Relaxed structures: Pbcn V2C(110) on Fm-3m SrS(100)

3 cells of V2C(110) on 6 of SrS(100), with [1-11] along [011]; the film is strained by +3.6% and −3.9% in the plane and +0.4% along its normal. The learned potential PET-MAD placed the film on the substrate, for up to three pairs of terminations. DFT then relaxed up to 6 Å on each side of the interface, with the rest of the substrate held and the rest of the film rigid, and the same atoms of each slab alone.

The interface (48 C, 36 S, 36 Sr and 96 V atoms), relaxed in r2SCAN+rVV10:
216
Lattice="8.5205 0 0 0 12.7808 0 0 0 44.8" pbc="T T F"
S 0.004 0.003 7.265
S 4.264 0.003 7.265
Sr 2.134 2.133 7.311
Sr 6.394 2.133 7.311
S 0.004 4.264 7.265
S 4.264 4.264 7.265
Sr 2.134 6.393 7.311
Sr 6.394 6.393 7.311
S 0.004 8.524 7.265
S 4.264 8.524 7.265
Sr 2.134 10.653 7.311
Sr 6.394 10.653 7.311
Sr 0.005 0.004 10.252
Sr 4.265 0.004 10.252
S 2.133 2.134 10.268
S 6.393 2.134 10.268
Sr 0.005 4.264 10.252
Sr 4.265 4.264 10.252
S 2.133 6.395 10.268
S 6.393 6.395 10.268
Sr 0.005 8.524 10.252
Sr 4.265 8.524 10.252
S 2.133 10.655 10.268
S 6.393 10.655 10.268
S 0 0 13.275
S 4.26 0 13.275
Sr 2.13 2.13 13.275
Sr 6.39 2.13 13.275
S 0 4.26 13.275
S 4.26 4.26 13.275
Sr 2.13 6.39 13.275
Sr 6.39 6.39 13.275
S 0 8.521 13.275
S 4.26 8.521 13.275
Sr 2.13 10.651 13.275
Sr 6.39 10.651 13.275
Sr 0 0 16.287
Sr 4.26 0 16.287
S 2.13 2.13 16.287
S 6.39 2.13 16.287
Sr 0 4.26 16.287
Sr 4.26 4.26 16.287
S 2.13 6.39 16.287
S 6.39 6.39 16.287
Sr 0 8.521 16.287
Sr 4.26 8.521 16.287
S 2.13 10.651 16.287
S 6.39 10.651 16.287
Sr 2.155 2.107 19.248
Sr 6.352 6.349 19.243
Sr 2.152 6.374 19.223
Sr 6.418 2.143 19.28
S 4.251 4.235 19.293
S 0.031 4.271 19.257
S 4.251 8.549 19.335
S 8.504 8.504 19.255
Sr 6.391 10.657 19.318
S 8.518 12.768 19.302
Sr 2.112 10.673 19.391
S 4.3 12.752 19.386
S 2.281 2.031 22.137
S 2.128 6.404 22.148
Sr 8.384 8.305 22.146
S 6.653 2.256 22.197
S 6.259 6.271 22.151
Sr 0.087 4.368 22.275
Sr 0.119 0.073 22.366
Sr 4.192 4.237 22.418
Sr 4.102 8.503 22.365
Sr 4.574 0.171 22.538
S 1.776 10.572 22.527
S 6.461 10.569 22.552
V 2.482 1.954 24.464
V 7.313 2.327 24.535
V 6.158 6.109 24.545
V 1.821 6.503 24.506
V 8.39 10.355 24.526
V 5.218 10.434 24.659
C 0.144 5.604 24.985
C 5.86 1.289 25.129
C 3.172 3.64 25.08
C 6.113 8.025 25.133
C 3.358 9.824 25.1
V 2.328 11.641 25.13
C 0.347 12.11 25.074
V 5.037 3.12 25.522
V 1.233 3.921 25.474
V 8.002 7.492 25.462
V 4.209 8.103 25.574
V 6.969 12.434 25.565
V 1.801 8.92 26.018
V 4.5 0.306 26.124
C 2.612 0.718 26.086
V 0.695 1.039 26.074
C 8.242 2.814 26.222
V 7.371 4.607 26.181
C 5.463 5.025 26.151
V 3.533 5.302 26.158
C 2.582 7.088 26.198
C 8.417 9.312 26.214
C 5.459 11.35 26.329
V 6.484 9.58 26.419
V 2.985 2.554 27.012
V 0.99 6.116 27.043
V 0.296 11.109 27.014
V 6.685 1.85 27.085
V 5.88 6.827 27.054
V 3.838 10.419 27.072
V 2.444 12.538 27.912
V 0.519 3.372 27.969
V 5.266 4.013 27.959
V 3.325 7.641 27.972
V 8.182 8.238 27.973
V 6.234 11.91 28.034
V 8.516 0.634 28.759
V 4.628 1.264 28.807
C 3.704 3.058 28.827
V 2.827 4.897 28.768
V 7.478 5.522 28.827
V 5.656 9.129 28.836
V 1.812 9.801 28.844
C 0.893 11.588 28.848
C 6.577 0.922 28.878
C 0.898 5.17 28.852
C 6.58 7.324 28.857
C 3.733 9.434 28.858
C 3.195 0.255 29.742
C 0.336 2.406 29.731
C 6.035 4.516 29.742
C 3.176 6.666 29.731
C 0.355 8.776 29.742
C 6.016 10.926 29.731
V 2.267 2.04 29.79
V 6.927 2.687 29.797
V 5.107 6.301 29.79
V 1.247 6.947 29.797
V 7.947 10.561 29.79
V 4.087 11.207 29.797
V 4.498 3.574 30.623
V 0.682 4.207 30.623
V 7.338 7.835 30.623
V 3.522 8.468 30.623
V 1.658 12.095 30.623
V 6.362 12.728 30.623
V 4.045 0.749 31.52
V 0.221 1.384 31.52
V 6.885 5.009 31.52
V 3.061 5.644 31.52
V 1.205 9.27 31.52
V 5.901 9.904 31.52
V 6.315 2.268 32.346
V 0.635 6.528 32.346
V 3.475 10.788 32.346
C 7.209 0.436 32.403
C 4.387 2.55 32.41
V 2.454 2.911 32.354
C 1.528 4.696 32.403
C 7.227 6.811 32.41
V 5.295 7.172 32.354
C 4.369 8.957 32.403
C 1.547 11.071 32.41
V 8.135 11.432 32.354
V 1.906 0.06 33.33
C 1.019 1.893 33.291
V 0.094 3.683 33.326
C 6.679 4.043 33.277
V 4.746 4.321 33.33
C 3.859 6.153 33.291
V 2.934 7.943 33.326
C 0.998 8.303 33.277
V 7.587 8.581 33.33
C 6.699 10.413 33.291
V 5.775 12.204 33.326
C 3.839 12.563 33.277
V 8.006 0.94 34.167
V 4.185 1.583 34.167
V 2.326 5.2 34.167
V 7.026 5.843 34.167
V 5.166 9.46 34.167
V 1.345 10.103 34.167
V 1.78 2.36 35.077
V 6.532 3.085 35.063
V 4.62 6.62 35.077
V 0.852 7.345 35.063
V 7.461 10.881 35.077
V 3.692 11.606 35.063
C 4.981 2.104 35.908
C 2.138 4.206 35.906
C 7.821 6.364 35.908
C 4.978 8.466 35.906
C 2.14 10.624 35.908
C 7.818 12.726 35.906
V 5.906 0.326 35.989
V 4.064 3.896 36.045
V 0.225 4.587 35.989
V 6.904 8.157 36.045
V 3.065 8.847 35.989
V 1.224 12.417 36.045
V 8.213 1.788 36.694
V 2.533 6.048 36.694
V 5.373 10.309 36.694
V 3.502 1.033 36.764
V 6.342 5.293 36.764
V 0.661 9.553 36.764
C 1.59 1.379 37.022
C 7.357 3.571 37.028
C 4.431 5.639 37.022
C 1.677 7.832 37.028
C 7.271 9.899 37.022
C 4.517 12.092 37.028
V 1.951 3.181 37.537
V 4.791 7.441 37.537
V 7.631 11.702 37.537
V 5.81 2.599 37.563
V 0.13 6.859 37.563
V 2.97 11.119 37.563

The strained slab of Pbcn V2C(110) alone (48 C and 96 V atoms), relaxed in r2SCAN+rVV10:
144
Lattice="8.5205 0 0 0 12.7808 0 0 0 26.88" pbc="T T F"
V 7.677 2.211 6.944
V 1.996 6.472 6.944
V 4.837 10.732 6.944
V 2.98 1.706 6.967
V 5.822 5.966 6.967
V 0.141 10.226 6.967
C 6.047 1.296 7.389
C 3.306 3.52 7.45
C 0.366 5.556 7.389
C 3.206 9.816 7.389
C 0.466 12.04 7.45
C 6.146 7.78 7.45
V 5.213 3.11 7.821
V 1.364 3.852 7.783
V 8.053 7.37 7.821
V 4.205 8.112 7.783
V 2.373 11.63 7.821
V 7.045 12.372 7.783
V 4.644 0.357 8.5
V 0.749 0.977 8.508
V 7.484 4.617 8.5
V 3.589 5.237 8.508
V 1.804 8.878 8.5
V 6.429 9.497 8.508
C 2.697 0.681 8.604
C 8.373 2.809 8.614
C 5.537 4.942 8.604
C 2.692 7.069 8.614
C 8.378 9.202 8.604
C 5.532 11.33 8.614
V 6.777 1.829 9.429
V 3.053 2.521 9.411
V 1.097 6.089 9.429
V 5.893 6.782 9.411
V 3.937 10.349 9.429
V 0.213 11.042 9.411
V 0.581 3.359 10.348
V 5.322 3.962 10.336
V 3.421 7.619 10.347
V 8.163 8.222 10.336
V 6.262 11.88 10.348
V 2.482 12.483 10.336
V 0.041 0.603 11.152
C 6.632 0.888 11.231
V 4.693 1.237 11.186
C 3.766 3.027 11.215
V 2.881 4.863 11.152
C 0.952 5.148 11.231
V 7.533 5.498 11.186
C 6.606 7.287 11.215
V 5.721 9.123 11.152
C 3.792 9.408 11.231
V 1.853 9.758 11.186
C 0.926 11.548 11.215
C 3.249 0.225 12.11
C 0.39 2.375 12.099
C 6.089 4.485 12.11
C 3.23 6.636 12.099
C 0.409 8.745 12.11
C 6.07 10.896 12.099
V 2.321 2.01 12.158
V 6.981 2.656 12.165
V 5.161 6.27 12.158
V 1.301 6.916 12.165
V 8.001 10.53 12.158
V 4.141 11.177 12.165
V 4.552 3.544 12.991
V 0.736 4.177 12.991
V 7.392 7.804 12.991
V 3.576 8.437 12.991
V 1.712 12.064 12.991
V 6.416 12.697 12.991
V 4.099 0.719 13.888
V 0.275 1.353 13.888
V 6.939 4.979 13.888
V 3.115 5.613 13.888
V 1.259 9.239 13.888
V 5.955 9.874 13.888
V 6.369 2.237 14.713
V 2.509 2.881 14.722
V 0.689 6.498 14.713
V 5.349 7.141 14.722
V 3.529 10.758 14.713
V 8.189 11.401 14.722
C 7.263 0.406 14.771
C 4.441 2.52 14.778
C 1.583 4.666 14.771
C 7.281 6.78 14.778
C 4.423 8.926 14.771
C 1.601 11.04 14.778
C 6.733 4.012 15.645
C 1.052 8.273 15.645
C 3.893 12.533 15.645
V 1.96 0.03 15.698
C 1.073 1.862 15.659
V 0.148 3.653 15.694
V 4.8 4.29 15.698
C 3.913 6.122 15.659
V 2.989 7.913 15.694
V 7.641 8.55 15.698
C 6.753 10.383 15.659
V 5.829 12.173 15.694
V 8.06 0.909 16.535
V 4.239 1.552 16.535
V 2.38 5.17 16.535
V 7.079 5.812 16.535
V 5.22 9.43 16.535
V 1.399 10.072 16.535
V 1.834 2.33 17.445
V 6.586 3.055 17.431
V 4.674 6.59 17.445
V 0.906 7.315 17.431
V 7.515 10.85 17.445
V 3.746 11.575 17.431
C 5.035 2.073 18.276
C 2.192 4.175 18.273
C 7.875 6.334 18.276
C 5.032 8.435 18.273
C 2.194 10.594 18.276
C 7.872 12.696 18.273
V 5.96 0.296 18.357
V 4.118 3.866 18.413
V 0.279 4.556 18.357
V 6.958 8.126 18.413
V 3.119 8.816 18.357
V 1.278 12.386 18.413
V 3.556 1.002 19.132
V 8.267 1.758 19.062
V 6.396 5.263 19.132
V 2.587 6.018 19.062
V 0.715 9.523 19.132
V 5.427 10.278 19.062
C 1.644 1.349 19.39
C 7.411 3.541 19.396
C 4.485 5.609 19.39
C 1.731 7.801 19.396
C 7.325 9.869 19.39
C 4.571 12.061 19.396
V 5.864 2.568 19.931
V 2.005 3.151 19.905
V 0.184 6.829 19.931
V 4.845 7.411 19.905
V 3.024 11.089 19.931
V 7.685 11.671 19.905

The interface (48 C, 36 S, 36 Sr and 96 V atoms), relaxed in r2SCAN+rVV10:
216
Lattice="8.5205 0 0 0 12.7808 0 0 0 44.8" pbc="T T F"
S 0.004 0.003 7.215
S 4.264 0.003 7.215
S 0.004 4.264 7.215
S 4.264 4.264 7.215
S 0.004 8.524 7.215
S 4.264 8.524 7.215
Sr 2.134 2.133 7.261
Sr 6.394 2.133 7.261
Sr 2.134 6.393 7.261
Sr 6.394 6.393 7.261
Sr 2.134 10.653 7.261
Sr 6.394 10.653 7.261
Sr 0.005 0.004 10.203
Sr 4.265 0.004 10.203
S 2.133 2.134 10.219
S 6.393 2.134 10.219
Sr 0.005 4.264 10.203
Sr 4.265 4.264 10.203
S 2.133 6.395 10.219
S 6.393 6.395 10.219
Sr 0.005 8.524 10.203
Sr 4.265 8.524 10.203
S 2.133 10.655 10.219
S 6.393 10.655 10.219
S 0 0 13.225
S 4.26 0 13.225
Sr 2.13 2.13 13.225
Sr 6.39 2.13 13.225
S 0 4.26 13.225
S 4.26 4.26 13.225
Sr 2.13 6.39 13.225
Sr 6.39 6.39 13.225
S 0 8.521 13.225
S 4.26 8.521 13.225
Sr 2.13 10.651 13.225
Sr 6.39 10.651 13.225
Sr 0 0 16.238
Sr 4.26 0 16.238
S 2.13 2.13 16.238
S 6.39 2.13 16.238
Sr 0 4.26 16.238
Sr 4.26 4.26 16.238
S 2.13 6.39 16.238
S 6.39 6.39 16.238
Sr 0 8.521 16.238
Sr 4.26 8.521 16.238
S 2.13 10.651 16.238
S 6.39 10.651 16.238
S 4.276 0.035 19.237
Sr 2.153 6.385 19.232
Sr 6.41 6.392 19.221
S 0.007 8.515 19.224
S 4.266 8.504 19.219
Sr 2.13 10.624 19.167
Sr 6.388 10.617 19.22
S 0.002 0.028 19.282
Sr 2.151 2.151 19.282
Sr 6.42 2.151 19.254
S 0.027 4.226 19.27
S 4.298 4.221 19.302
S 2.086 10.615 22.024
S 6.521 6.421 22.137
S 2.228 6.346 22.15
S 6.289 10.594 22.167
Sr 4.237 12.659 22.171
Sr 0.142 4.343 22.314
Sr 4.211 8.486 22.274
Sr 8.506 8.548 22.281
Sr 8.467 12.62 22.256
Sr 4.433 4.352 22.398
S 2.193 2.183 22.792
S 6.577 2.241 22.875
V 1.978 10.602 24.379
V 2.585 6.187 24.506
V 6.76 6.21 24.482
V 8.513 1.83 24.609
V 4.081 1.861 24.573
V 5.822 10.5 24.554
V 2.133 2.961 25.23
V 6.82 3.537 25.199
V 4.901 7.187 25.338
V 1.195 7.933 25.349
V 8.042 11.268 25.357
V 4.049 12.084 25.37
C 8.12 6.913 25.904
V 1.666 0.271 26.037
C 8.203 0.404 25.972
V 6.242 0.751 25.996
C 5.317 2.601 25.982
V 4.439 4.522 25.971
C 2.472 4.786 25.993
V 0.499 5.12 25.959
C 5.324 9.059 25.959
V 7.244 8.729 26.073
V 3.385 9.365 26.073
C 2.476 11.178 26.167
V 3.884 1.65 26.985
C 1.943 2.052 27.018
V 8.505 2.248 26.978
C 7.598 4.075 26.968
V 6.703 5.883 26.962
C 4.771 6.28 27.065
V 2.824 6.512 27.057
C 1.941 8.318 27.087
V 1.083 10.128 27.109
C 7.659 10.488 27.092
V 5.716 10.783 27.06
C 4.804 12.614 27.084
V 6.024 3.151 27.835
V 2.256 3.867 27.847
V 0.307 7.376 27.86
V 5.136 8.139 27.86
V 3.216 11.716 27.925
V 7.987 12.367 27.866
V 8.428 4.614 28.743
V 5.639 0.367 28.78
V 1.793 0.992 28.765
V 4.641 5.217 28.765
V 2.761 8.882 28.798
V 7.48 9.477 28.79
V 7.889 1.885 29.611
C 5.957 2.169 29.65
V 4.01 2.505 29.628
C 3.084 4.288 29.65
V 2.198 6.129 29.618
V 6.846 6.758 29.627
V 5.049 10.395 29.62
C 0.248 0.041 29.659
C 0.269 6.409 29.655
C 5.923 8.546 29.66
C 3.118 10.676 29.684
V 1.176 11.035 29.656
C 8.224 3.652 30.539
C 2.543 7.912 30.539
C 5.383 12.172 30.539
C 2.562 1.501 30.55
V 1.634 3.286 30.598
V 6.294 3.932 30.605
C 5.403 5.761 30.55
V 4.474 7.546 30.598
V 0.614 8.193 30.605
C 8.243 10.022 30.55
V 7.314 11.807 30.598
V 3.454 12.453 30.605
V 1.025 0.56 31.431
V 5.729 1.193 31.431
V 3.865 4.82 31.431
V 0.049 5.453 31.431
V 6.705 9.081 31.431
V 2.889 9.713 31.431
V 3.412 1.995 32.328
V 8.108 2.629 32.328
V 6.252 6.255 32.328
V 2.428 6.89 32.328
V 0.572 10.515 32.328
V 5.268 11.15 32.328
C 6.572 1.688 33.193
V 5.669 3.517 33.161
C 3.737 3.789 33.202
V 1.804 4.16 33.161
C 0.891 5.949 33.193
V 8.509 7.777 33.161
C 6.578 8.05 33.202
V 4.645 8.42 33.161
C 3.732 10.209 33.193
V 2.829 12.037 33.161
C 0.897 12.31 33.202
V 7.485 12.68 33.161
V 5.135 0.682 34.134
C 3.19 1.016 34.091
V 1.248 1.294 34.139
C 0.395 3.149 34.111
V 7.975 4.943 34.134
C 6.03 5.277 34.091
V 4.088 5.554 34.139
C 3.235 7.409 34.111
V 2.294 9.203 34.134
C 0.35 9.537 34.091
V 6.929 9.814 34.139
C 6.075 11.669 34.111
V 7.378 2.214 34.96
V 3.512 2.811 34.967
V 1.698 6.474 34.96
V 6.352 7.071 34.967
V 4.538 10.734 34.96
V 0.672 11.332 34.967
V 3.023 0.033 35.912
V 1.165 3.646 35.943
V 5.863 4.293 35.912
V 4.005 7.907 35.943
V 0.183 8.553 35.912
V 6.846 12.167 35.943
V 5.334 1.564 36.605
V 8.174 5.824 36.605
V 2.494 10.085 36.605
V 0.604 0.819 36.653
V 3.444 5.079 36.653
V 6.285 9.339 36.653
C 7.227 1.198 36.804
C 4.373 3.299 36.812
C 1.546 5.458 36.804
C 7.213 7.559 36.812
C 4.387 9.718 36.804
C 1.533 11.819 36.812
V 2.926 2.204 37.519
V 7.683 3.022 37.464
V 5.766 6.465 37.519
V 2.002 7.282 37.464
V 0.086 10.725 37.519
V 4.842 11.542 37.464
C 3.994 0.569 37.581
C 1.014 2.492 37.593
C 6.834 4.829 37.581
C 3.855 6.752 37.593
C 1.154 9.089 37.581
C 6.695 11.012 37.593

The strained slab of Pbcn V2C(110) alone (48 C and 96 V atoms), relaxed in r2SCAN+rVV10:
144
Lattice="8.5205 0 0 0 12.7808 0 0 0 26.88" pbc="T T F"
V 0.246 1.218 6.783
V 3.085 5.479 6.783
V 5.926 9.739 6.783
V 4.022 1.808 6.945
V 6.863 6.069 6.944
V 1.182 10.329 6.944
V 7.163 3.496 7.649
V 1.482 7.756 7.649
V 4.323 12.016 7.649
V 2.017 2.934 7.68
V 4.857 7.194 7.68
V 7.697 11.454 7.68
C 5.427 2.648 8.145
C 8.267 6.908 8.145
C 2.587 11.168 8.145
V 1.67 0.209 8.309
V 4.51 4.47 8.309
V 7.35 8.73 8.309
C 8.206 0.453 8.478
V 6.28 0.852 8.469
C 2.526 4.713 8.478
V 0.599 5.112 8.469
C 5.366 8.974 8.478
V 3.439 9.372 8.468
V 3.927 1.622 9.241
V 6.767 5.882 9.241
V 1.087 10.143 9.241
C 1.994 1.965 9.399
V 0.036 2.22 9.442
C 7.663 4.064 9.414
C 4.834 6.225 9.399
V 2.876 6.48 9.442
C 1.983 8.324 9.414
C 7.674 10.485 9.399
V 5.716 10.74 9.442
C 4.823 12.584 9.414
V 6.027 3.119 10.164
V 2.34 3.78 10.243
V 0.346 7.379 10.164
V 5.18 8.04 10.243
V 3.186 11.639 10.164
V 8.021 12.301 10.243
V 5.634 0.338 11.12
V 1.836 0.936 11.111
V 8.474 4.599 11.12
V 4.676 5.196 11.111
V 2.794 8.859 11.12
V 7.516 9.456 11.111
C 0.289 0.013 12.02
V 7.914 1.854 11.96
C 5.992 2.146 11.986
V 4.053 2.483 11.985
C 3.13 4.274 12.02
V 2.234 6.114 11.96
C 0.311 6.407 11.986
V 6.893 6.744 11.985
C 5.97 8.534 12.02
V 5.074 10.374 11.96
C 3.151 10.667 11.986
V 1.213 11.004 11.985
C 2.601 1.478 12.892
V 1.673 3.263 12.941
C 8.263 3.628 12.881
V 6.333 3.909 12.947
C 5.441 5.738 12.892
V 4.513 7.523 12.941
C 2.582 7.888 12.881
V 0.653 8.169 12.947
C 8.282 9.998 12.892
V 7.353 11.783 12.941
C 5.422 12.149 12.881
V 3.493 12.429 12.947
V 1.064 0.536 13.773
V 5.768 1.169 13.773
V 3.904 4.797 13.773
V 0.088 5.43 13.773
V 6.744 9.057 13.773
V 2.928 9.69 13.773
V 3.451 1.971 14.671
V 8.147 2.606 14.67
V 6.291 6.232 14.671
V 2.467 6.866 14.67
V 0.611 10.492 14.671
V 5.307 11.126 14.67
C 6.611 1.665 15.535
V 5.708 3.493 15.504
C 3.776 3.766 15.544
V 1.843 4.136 15.504
C 0.93 5.925 15.535
V 0.028 7.754 15.504
C 6.617 8.026 15.544
V 4.684 8.396 15.504
C 3.771 10.185 15.535
V 2.868 12.014 15.504
C 0.936 12.286 15.544
V 7.524 12.657 15.504
C 3.229 0.993 16.434
C 6.069 5.253 16.434
C 0.389 9.513 16.434
V 5.173 0.659 16.476
V 1.287 1.27 16.481
C 0.434 3.125 16.453
V 8.014 4.919 16.476
V 4.127 5.531 16.481
C 3.274 7.385 16.453
V 2.333 9.179 16.476
V 6.968 9.791 16.481
C 6.114 11.646 16.453
V 7.417 2.19 17.302
V 3.551 2.788 17.309
V 1.737 6.45 17.302
V 6.391 7.048 17.309
V 4.577 10.711 17.302
V 0.71 11.308 17.309
V 3.062 0.009 18.254
V 1.204 3.623 18.285
V 5.902 4.27 18.254
V 4.044 7.883 18.285
V 0.222 8.53 18.254
V 6.885 12.143 18.285
V 5.373 1.54 18.947
V 8.213 5.801 18.947
V 2.533 10.061 18.947
V 0.643 0.795 18.996
V 3.483 5.055 18.996
V 6.323 9.316 18.996
C 7.266 1.174 19.146
C 1.585 5.434 19.146
C 4.426 9.695 19.146
C 4.412 3.275 19.154
C 7.252 7.535 19.154
C 1.571 11.795 19.154
V 7.721 2.998 19.806
V 2.041 7.258 19.806
V 4.881 11.519 19.806
C 4.033 0.545 19.923
V 2.965 2.181 19.861
C 1.053 2.468 19.935
C 6.873 4.806 19.923
V 5.805 6.441 19.861
C 3.894 6.728 19.935
C 1.193 9.066 19.923
V 0.125 10.701 19.861
C 6.734 10.989 19.935

The interface (48 C, 36 S, 36 Sr and 96 V atoms), relaxed in r2SCAN+rVV10:
216
Lattice="8.5205 0 0 0 12.7808 0 0 0 44.8" pbc="T T F"
S 0.004 0.003 7.237
S 4.264 0.003 7.237
S 0.004 4.264 7.237
S 4.264 4.264 7.237
S 0.004 8.524 7.237
S 4.264 8.524 7.237
Sr 2.134 2.133 7.283
Sr 6.394 2.133 7.283
Sr 2.134 6.393 7.283
Sr 6.394 6.393 7.283
Sr 2.134 10.653 7.283
Sr 6.394 10.653 7.283
Sr 0.005 0.004 10.224
Sr 4.265 0.004 10.224
S 2.133 2.134 10.24
S 6.393 2.134 10.24
Sr 0.005 4.264 10.224
Sr 4.265 4.264 10.224
S 2.133 6.395 10.24
S 6.393 6.395 10.24
Sr 0.005 8.524 10.224
Sr 4.265 8.524 10.224
S 2.133 10.655 10.24
S 6.393 10.655 10.24
S 0 0 13.246
S 4.26 0 13.246
Sr 2.13 2.13 13.246
Sr 6.39 2.13 13.246
S 0 4.26 13.246
S 4.26 4.26 13.246
Sr 2.13 6.39 13.246
Sr 6.39 6.39 13.246
S 0 8.521 13.246
S 4.26 8.521 13.246
Sr 2.13 10.651 13.246
Sr 6.39 10.651 13.246
Sr 0 0 16.259
Sr 4.26 0 16.259
S 2.13 2.13 16.259
S 6.39 2.13 16.259
Sr 0 4.26 16.259
Sr 4.26 4.26 16.259
S 2.13 6.39 16.259
S 6.39 6.39 16.259
Sr 0 8.521 16.259
Sr 4.26 8.521 16.259
S 2.13 10.651 16.259
S 6.39 10.651 16.259
S 4.271 12.765 19.141
Sr 2.158 2.142 19.234
Sr 2.146 6.371 19.229
Sr 6.364 6.367 19.23
Sr 6.452 2.158 19.283
S 0.029 4.273 19.285
S 4.287 4.253 19.3
S 4.223 8.512 19.301
S 8.492 8.5 19.267
Sr 2.084 10.642 19.304
Sr 6.375 10.636 19.252
S 0.011 12.774 19.326
Sr 4.423 0.08 21.989
S 2.466 2.078 22.137
S 6.387 6.348 22.178
S 2.104 6.352 22.174
S 6.036 10.569 22.223
S 6.656 2.119 22.285
Sr 8.305 8.475 22.25
Sr 0.118 4.309 22.362
Sr 4.047 8.52 22.379
S 1.827 10.588 22.385
Sr 0.191 0.13 22.483
Sr 4.348 4.239 22.532
V 6.121 6.084 24.52
V 2.24 6.659 24.536
V 3.08 1.695 24.618
C 1.134 2.288 24.572
C 6.761 4.2 24.646
C 4.214 6.447 24.604
C 1.261 8.373 24.63
V 5.31 10.978 24.615
C 4.12 12.692 24.551
V 7.779 2.48 24.679
V 0.635 10.292 24.677
C 7.256 10.717 24.761
C 3.568 3.504 25.297
C 3.777 9.908 25.304
C 0.771 5.679 25.358
C 6.497 7.807 25.375
C 0.916 12.101 25.399
C 6.453 1.374 25.499
V 2.83 11.636 25.482
V 5.458 3.123 25.637
V 1.663 3.881 25.561
V 8.408 7.439 25.617
V 4.584 8.096 25.606
V 7.517 12.409 25.677
V 1.247 1.096 26.183
V 3.979 5.259 26.237
V 4.967 0.443 26.257
V 7.79 4.752 26.262
V 2.269 8.978 26.26
V 6.88 9.533 26.283
V 3.506 2.496 27.214
V 1.703 6.151 27.219
V 6.393 6.745 27.225
V 4.54 10.43 27.224
V 0.777 10.988 27.235
V 7.338 1.933 27.268
V 1.106 3.44 28.047
C 1.969 1.575 28.066
C 7.688 3.716 28.102
V 5.73 4.032 28.084
C 4.823 5.824 28.056
V 3.978 7.685 28.071
C 2.037 7.95 28.08
V 0.088 8.286 28.079
C 7.709 10.091 28.073
V 6.806 11.939 28.07
C 4.868 12.219 28.104
V 2.926 12.577 28.067
V 0.549 0.562 28.994
C 7.122 0.933 28.998
V 5.185 1.204 29.045
C 4.279 3.039 28.998
V 3.386 4.838 29.022
C 1.444 5.199 28.983
V 8.032 5.462 29.047
C 7.139 7.301 29
V 6.244 9.102 29.014
C 4.304 9.458 28.989
V 2.37 9.715 29.041
C 1.476 11.56 29.003
V 2.763 2.093 29.873
V 7.468 2.726 29.873
V 5.604 6.353 29.873
V 1.787 6.987 29.873
V 8.444 10.614 29.873
V 4.627 11.247 29.873
V 5.15 3.528 30.77
V 1.326 4.163 30.77
V 7.99 7.788 30.77
V 4.166 8.423 30.77
V 2.31 12.049 30.77
V 7.007 12.683 30.77
V 4.58 0.786 31.596
V 0.72 1.43 31.604
V 7.421 5.047 31.596
V 3.56 5.69 31.604
V 1.74 9.307 31.596
V 6.4 9.951 31.604
C 2.652 1.069 31.66
C 8.314 3.215 31.653
C 5.492 5.329 31.66
C 2.634 7.476 31.653
C 8.333 9.59 31.66
C 5.474 11.736 31.653
C 7.805 0.414 32.534
C 4.946 2.549 32.544
C 2.125 4.674 32.534
C 7.786 6.809 32.544
C 4.965 8.934 32.534
C 2.106 11.07 32.544
V 6.878 2.202 32.565
V 3.017 2.841 32.569
V 1.198 6.462 32.565
V 5.857 7.101 32.569
V 4.038 10.723 32.565
V 0.177 11.361 32.569
V 2.432 0.093 33.41
V 0.588 3.748 33.408
V 5.272 4.354 33.41
V 3.428 8.008 33.408
V 8.113 8.614 33.41
V 6.268 12.269 33.408
V 0.093 0.86 34.314
V 2.933 5.12 34.314
V 5.774 9.381 34.314
V 4.856 1.556 34.355
V 7.696 5.817 34.355
V 2.016 10.077 34.355
C 3.261 0.611 35.14
V 2.38 2.446 35.14
C 0.432 2.695 35.11
C 6.101 4.871 35.14
V 5.22 6.706 35.14
C 3.272 6.956 35.11
C 0.421 9.131 35.14
V 8.06 10.966 35.14
C 6.112 11.216 35.11
V 7.022 3.07 35.203
V 1.342 7.331 35.203
V 4.182 11.591 35.203
C 2.732 4.207 36.118
C 5.572 8.467 36.118
C 8.412 12.727 36.118
V 6.435 0.179 36.205
V 4.687 3.845 36.178
V 0.755 4.439 36.205
V 7.527 8.106 36.178
V 3.595 8.7 36.205
V 1.846 12.366 36.178
C 5.581 2.035 36.282
C 8.421 6.295 36.282
C 2.741 10.555 36.282
V 0.295 1.773 36.846
V 3.135 6.033 36.846
V 5.975 10.294 36.846
V 3.953 1.107 36.882
V 6.793 5.368 36.882
V 1.112 9.628 36.882
V 6.924 2.824 37.578
V 2.405 2.929 37.594
V 1.243 7.084 37.578
V 5.245 7.189 37.594
V 4.083 11.345 37.578
V 8.085 11.449 37.594
